Relaxed structures from a DFT study of Ru(EtCp)2 adsorbed on amorphous Al2O3 with 7.2 OH per nm²

They can include metastable forms and reference structures, such as a clean host or a free molecule. Learned potentials proposed many of the starting structures, and made any amorphous part.

A slab (Al72C14H46O122Ru), relaxed in r2SCAN+rVV10 with the first 104 atoms held:
255
Lattice="14.9465 0 0 -0.4733 14.8365 0 0 0 36" pbc="T T F"
H 10.179 3.767 5
H 2.469 11.185 5
H 1.038 0.044 5.199
H 8.275 7.462 5.199
H 3.041 3.541 5.731
H 10.277 10.959 5.731
O 0.355 0.411 5.761
O 10.582 3.503 5.829
O 7.592 7.829 5.761
O 2.872 10.921 5.829
H 12.92 3.476 6.071
H 5.21 10.895 6.071
O 3.419 3.941 6.52
O 10.655 11.36 6.52
H 5.532 0.909 6.611
H 12.769 8.327 6.611
O 12.959 4.206 6.703
H 6.51 6.627 6.696
O 5.249 11.624 6.703
H 13.746 14.045 6.696
O 0.907 3.279 6.923
O 9.609 5.759 6.856
O 8.144 10.697 6.923
O 1.899 13.177 6.856
O 2.869 1.349 7.008
O 5.553 1.782 7.013
O 10.105 8.767 7.008
O 12.79 9.2 7.013
O 9.796 0.95 7.106
Al 0.861 1.464 7.097
Al 9.611 2.621 7.104
O 7.967 3.343 7.13
Al 11.228 4.802 7.081
O 2.086 8.368 7.106
Al 8.097 8.883 7.097
Al 1.901 10.039 7.104
O 0.257 10.761 7.13
Al 3.518 12.22 7.081
O 6.423 5.827 7.281
O 13.659 13.245 7.281
Al 8.091 5.105 7.485
Al 0.382 12.523 7.485
Al 4.02 2.601 7.626
O 11.853 6.381 7.639
Al 11.257 10.019 7.626
O 4.143 13.8 7.639
O 14.057 1.818 7.656
O 6.348 9.236 7.656
Al 2.06 4.405 7.78
Al 10.14 7.227 7.85
Al 9.296 11.824 7.78
Al 2.43 14.646 7.85
Al 14.329 3.701 7.858
Al 6.62 11.12 7.858
O 3.364 5.818 8.201
O 10.601 13.236 8.201
Al 6.812 2.434 8.336
O 10.482 3.667 8.326
Al 14.049 9.853 8.336
O 2.772 11.086 8.326
Al 10.332 0.011 8.432
O 1.192 0.202 8.424
Al 2.622 7.429 8.432
O 8.428 7.62 8.424
O 5.396 3.583 8.509
O 0.506 5.039 8.528
Al 5.085 5.312 8.5
O 12.633 11.001 8.509
O 7.743 12.458 8.528
Al 12.322 12.73 8.5
O 2.82 3.28 8.972
O 10.057 10.698 8.972
Al 12.64 7.015 9.114
Al 4.93 14.433 9.114
O 6.635 0.832 9.174
Al 13.199 1.683 9.16
O 8.344 5.219 9.245
O 13.872 8.251 9.174
Al 5.489 9.102 9.16
O 0.634 12.637 9.245
O 11.574 0.961 9.329
O 3.864 8.38 9.329
O 13.266 3.426 9.36
O 5.556 10.844 9.36
O 3.74 0.205 9.503
O 10.977 7.623 9.503
O 8.234 2.634 9.619
O 0.524 10.053 9.619
Al 7.493 6.851 9.739
O 1.411 7.275 9.674
Al -0.216 14.27 9.739
O 8.648 14.694 9.674
Al 9.451 3.925 9.782
Al 1.741 11.344 9.782
O 5.783 6.028 9.955
O 13.02 13.446 9.955
O 13.334 5.786 10.122
O 5.624 13.205 10.122
Al 0.323 5.853 10.183
Al 7.559 13.271 10.183
O 14.385 0.993 10.252
O 6.675 8.411 10.252
Al 7.978 1.094 10.604
Al 0.268 8.512 10.604
Al 2.666 3.557 10.644
Al 9.887 10.971 10.639
Al 12.511 4.328 10.703
Al 4.801 11.748 10.703
O 10.706 4.468 10.953
O 2.994 11.883 10.956
Al 2.942 0.414 11.089
Al 11.047 0.924 11.081
Al 10.171 7.83 11.084
Al 3.345 8.339 11.085
O 1.13 4.378 11.198
O 8.618 6.933 11.212
O 8.357 11.795 11.195
O 0.913 14.35 11.207
O 4.006 4.343 11.508
O 11.23 11.761 11.485
O 9.55 1.706 11.567
O 2.823 2.103 11.579
O 0.147 6.917 11.621
O 1.844 9.117 11.567
O 10.042 9.517 11.573
O 7.381 14.34 11.621
O 12.362 2.049 11.66
Al 5.194 5.755 11.692
O 4.655 9.465 11.666
Al 12.417 13.169 11.693
O 6.64 1.7 11.773
O 13.882 9.11 11.753
Al 13.954 1.241 11.897
Al 6.252 8.666 11.899
O 3.733 6.924 12.07
O 10.956 14.343 12.06
O 11.375 7.179 12.169
O 3.674 14.611 12.177
O 6.647 4.777 12.334
O 13.891 12.188 12.304
O 12.704 4.541 12.515
O 6.242 7.078 12.543
O 4.988 11.957 12.515
O 13.468 14.486 12.533
Al 7.834 6.309 12.725
Al 0.112 13.712 12.705
Al 5.424 0.79 12.784
Al 6.65 3.116 12.835
Al 10.843 4.888 12.81
Al 12.664 8.195 12.751
Al 13.885 10.53 12.807
Al 3.127 12.292 12.812
Al 0.685 3.841 12.878
Al 7.924 11.262 12.881
O 14.487 2.512 12.958
O 6.776 9.938 12.962
Al 10.915 10.86 13.031
Al 3.671 3.434 13.051
Al 9.486 2.063 13.31
Al 0.342 6.876 13.324
Al 1.777 9.476 13.307
Al 7.576 14.3 13.326
O 9.114 5.177 13.357
O 12.294 9.863 13.444
O 1.395 12.585 13.358
O 5.063 2.456 13.502
Al 12.553 2.8 13.451
O 10.796 3.189 13.529
Al 4.848 10.217 13.462
O 3.087 10.6 13.535
H 8.695 4.264 13.66
H 0.972 11.665 13.652
O 8.081 2.936 13.803
O 2.057 3.118 13.796
O 0.112 5.204 13.816
O 0.366 10.35 13.784
O 9.311 10.558 13.796
O 7.346 12.625 13.809
O 1.337 0.052 13.908
O 9.499 0.339 13.877
O 3.949 5.087 13.922
Al 3.503 6.984 13.939
O 13.628 7.227 13.906
O 8.605 7.488 13.931
O 1.786 7.755 13.88
O 11.28 12.517 13.873
Al 10.743 14.399 13.93
O 5.915 14.638 13.921
Al 13.17 5.439 14.114
Al 5.449 12.861 14.098
O 12.305 1.103 14.169
O 4.594 8.522 14.181
O 11.399 5.767 14.346
O 3.671 13.178 14.346
Al 1.534 1.633 14.66
Al 8.813 9.074 14.687
H 11.437 12.441 14.831
O 13.108 3.78 14.934
H 3.976 5.03 14.894
Al 9.896 6.55 14.89
O 5.403 11.215 14.945
Al 2.134 13.918 14.872
H 12.65 0.987 15.063
H 4.883 8.422 15.097
H 13.907 3.391 15.347
H 6.212 10.834 15.346
O 3.017 0.856 15.396
O 10.292 8.31 15.432
H 13.168 9.128 15.54
O 3.569 6.692 15.705
O 10.816 14.075 15.682
O 0.334 2.18 15.794
O 7.6 9.635 15.797
H 3.591 1.139 16.107
H 10.824 8.57 16.202
H 11.146 10.854 16.156
O 9.245 5.883 16.335
H 2.962 7.166 16.273
C 13.162 9.853 16.335
O 1.432 13.293 16.309
H 10.274 14.597 16.272
H 1.231 9.886 16.407
H 1.127 12.392 16.4
H 9.207 4.936 16.467
H 0.168 1.639 16.568
H 13.582 6.834 16.63
H 7.425 9.116 16.583
C 12.105 10.769 16.65
H 0.48 8.368 16.836
H 14.338 5.271 17.032
H 12.582 5.451 17.102
C 0.628 9.396 17.185
C 14.242 10.077 17.243
C 13.53 5.96 17.288
H 10.851 6.982 17.84
C 12.524 11.555 17.764
C 13.835 11.127 18.131
H 11.953 12.341 18.23
Ru 12.452 9.447 18.348
H 2.329 8.849 18.416
C 1.395 9.409 18.5
C 11.312 7.589 18.608
C 13.645 6.4 18.745
H 1.652 10.427 18.797
H 14.644 6.803 18.935
H 14.423 11.533 18.939
H 9.661 9.002 19.149
C 12.628 7.421 19.15
C 10.664 8.644 19.323
H 0.799 8.966 19.3
H 13.542 5.52 19.392
C 12.774 8.375 20.209
C 11.565 9.128 20.317
H 13.655 8.5 20.822
H 11.372 9.923 21.019
